Relaxed structures: P42/mnm TiO2(110) on P4/nbm BaAl2Te4(100)

3 cells of TiO2(110) on 1 of BaAl2Te4(100), with [1-10] along [001]; the film is strained by +3.5% and −3.7% in the plane and +0.7% along its normal. The learned potential PET-MAD placed the film on the substrate, for up to three pairs of terminations. DFT then relaxed up to 6 Å on each side of the interface, with the rest of the substrate held and the rest of the film rigid, and the same atoms of each slab alone.

The strained slab of P42/mnm TiO2(110) alone (72 O and 36 Ti atoms), relaxed in r2SCAN+rVV10:
108
Lattice="6.7176 0 0 0 8.5429 0 0 0 32" pbc="T T F"
O 0.113 0.245 6.546
O 0.11 3.092 6.546
O 0.116 5.94 6.546
Ti 0.151 1.668 7.656
O 2.219 1.671 7.667
O 4.726 1.666 7.674
Ti 0.118 4.516 7.655
O 2.217 4.511 7.667
O 4.726 4.521 7.674
Ti 0.081 7.364 7.655
O 2.217 7.366 7.667
O 4.725 7.361 7.673
Ti 3.472 0.245 7.987
Ti 3.498 3.093 7.988
Ti 3.449 5.94 7.987
O 0.107 0.245 9.115
O 0.108 3.092 9.115
O 0.106 5.94 9.115
O 3.454 0.246 9.816
O 3.459 3.094 9.817
O 3.449 5.941 9.816
Ti 6.705 0.246 10.99
Ti 6.705 3.093 10.99
Ti 6.704 5.941 10.989
O 1.431 1.67 11.105
O 5.487 1.67 11.089
O 1.43 4.517 11.105
O 5.487 4.518 11.089
O 1.429 7.365 11.106
O 5.486 7.365 11.088
Ti 3.271 1.67 11.169
Ti 3.271 4.517 11.169
Ti 3.27 7.365 11.169
O 3.459 0.247 12.379
O 3.459 3.094 12.379
O 3.459 5.942 12.379
O 0.102 0.247 13.088
O 0.102 3.094 13.088
O 0.102 5.942 13.088
Ti 3.461 0.247 14.366
Ti 0.103 1.67 14.367
O 2.149 1.666 14.367
O 4.772 1.675 14.365
Ti 3.461 3.095 14.366
Ti 0.103 4.518 14.367
O 2.149 4.514 14.367
O 4.772 4.523 14.365
Ti 3.461 5.942 14.366
Ti 0.103 7.365 14.367
O 2.149 7.361 14.367
O 4.772 7.37 14.365
O 0.1 0.247 15.645
O 0.1 3.094 15.645
O 0.1 5.942 15.645
O 3.461 0.247 16.353
O 3.461 3.094 16.353
O 3.461 5.942 16.353
Ti 0.102 0.247 17.632
O 1.414 1.675 17.63
Ti 3.462 1.67 17.632
O 5.508 1.666 17.632
Ti 0.102 3.095 17.632
O 1.414 4.523 17.63
Ti 3.462 4.518 17.632
O 5.508 4.514 17.632
Ti 0.102 5.942 17.632
O 1.414 7.37 17.63
Ti 3.462 7.365 17.632
O 5.508 7.361 17.632
O 3.459 0.247 18.91
O 3.459 3.094 18.91
O 3.459 5.942 18.91
O 0.102 0.247 19.619
O 0.102 3.094 19.619
O 0.102 5.942 19.619
Ti 0.294 1.673 20.822
Ti 0.294 4.521 20.822
Ti 0.294 7.368 20.822
O 2.133 1.668 20.897
O 4.796 1.671 20.915
O 2.133 4.516 20.897
O 4.796 4.518 20.915
O 2.133 7.363 20.897
O 4.796 7.366 20.915
Ti 3.575 0.253 21.015
Ti 3.575 3.101 21.015
Ti 3.575 5.949 21.015
O 0.112 0.245 22.171
O 0.112 3.092 22.171
O 0.112 5.94 22.171
O 3.446 0.248 22.889
O 3.446 3.096 22.889
O 3.446 5.943 22.889
Ti 0.082 0.245 23.993
Ti 0.082 3.092 23.993
Ti 0.082 5.94 23.993
O 1.347 1.664 24.323
Ti 3.424 1.661 24.348
O 5.554 1.663 24.307
O 1.347 4.511 24.323
Ti 3.424 4.509 24.348
O 5.554 4.511 24.307
O 1.347 7.359 24.323
Ti 3.424 7.357 24.348
O 5.554 7.358 24.307
O 3.455 0.242 25.459
O 3.455 3.089 25.459
O 3.455 5.937 25.459
